Relaxed point defects in Cu7Ga5 (P-1)

Each is one defect in a periodic cell, named by the atoms that it adds and removes. Nearby atoms may have rearranged, and its site needn't be the most stable one. Unless it was free, the lattice is the bulk crystal's, which may come from another functional.

One interstitial H atom (Cu28Ga20H), relaxed in r2SCAN with the lattice free:
49
Lattice="-3.1828 -5.1051 -6.3073 -9.4211 -5.2716 0.028 -0.0374 10.4817 0.0134" pbc="T T T"
Cu -10.382 -6.414 -6.271
Cu -7.899 -5.162 -6.28
Ga -12.599 -2.549 -6.26
Ga -7.907 -2.532 -6.273
Ga -3.245 -2.513 -6.283
Cu -10.288 -1.258 -6.25
Cu -5.598 -1.242 -6.259
Cu -7.91 0.096 -6.262
Cu -3.211 0.103 -6.285
Cu -5.534 4.023 -6.265
Cu -3.213 5.348 -6.282
H -9.591 -7.768 -5.727
Ga -9.448 -5.229 -4.265
Ga -9.469 -0.025 -4.251
Ga -4.764 0.005 -4.265
Ga -4.774 5.26 -4.254
Cu -9.437 -2.595 -4.15
Cu -4.738 -2.574 -4.153
Cu -7.142 -1.216 -4.154
Cu -2.451 -1.187 -4.168
Ga -2.325 1.466 -4.157
Cu -4.727 2.662 -4.162
Cu -7.151 4.024 -4.17
Cu -2.446 4.031 -4.176
Ga -2.372 6.676 -4.156
Ga -7.021 -3.785 -4.145
Ga -7.036 1.447 -4.144
Cu -9.462 2.641 -4.069
Ga -10.286 -6.645 -2.075
Cu -10.2 -4 -2.068
Cu -5.465 -3.975 -2.061
Cu -7.916 -2.619 -2.077
Cu -3.125 -2.606 -2.135
Ga -10.324 -1.424 -2.085
Ga -5.605 -1.413 -2.068
Cu -10.205 1.239 -2.065
Cu -5.489 1.258 -2.082
Cu -7.9 2.626 -2.069
Cu -3.2 2.636 -2.086
Ga -5.602 3.832 -2.094
Ga -7.861 -5.219 -2.001
Ga -7.89 0.046 -1.979
Ga -3.168 0.055 -1.984
Ga -3.177 5.281 -1.968
Cu -7.039 1.289 0.021
Cu -2.343 1.298 0.011
Cu -7.132 6.449 0.01
Cu -2.283 6.523 0.006
Ga -4.515 7.813 -0.013
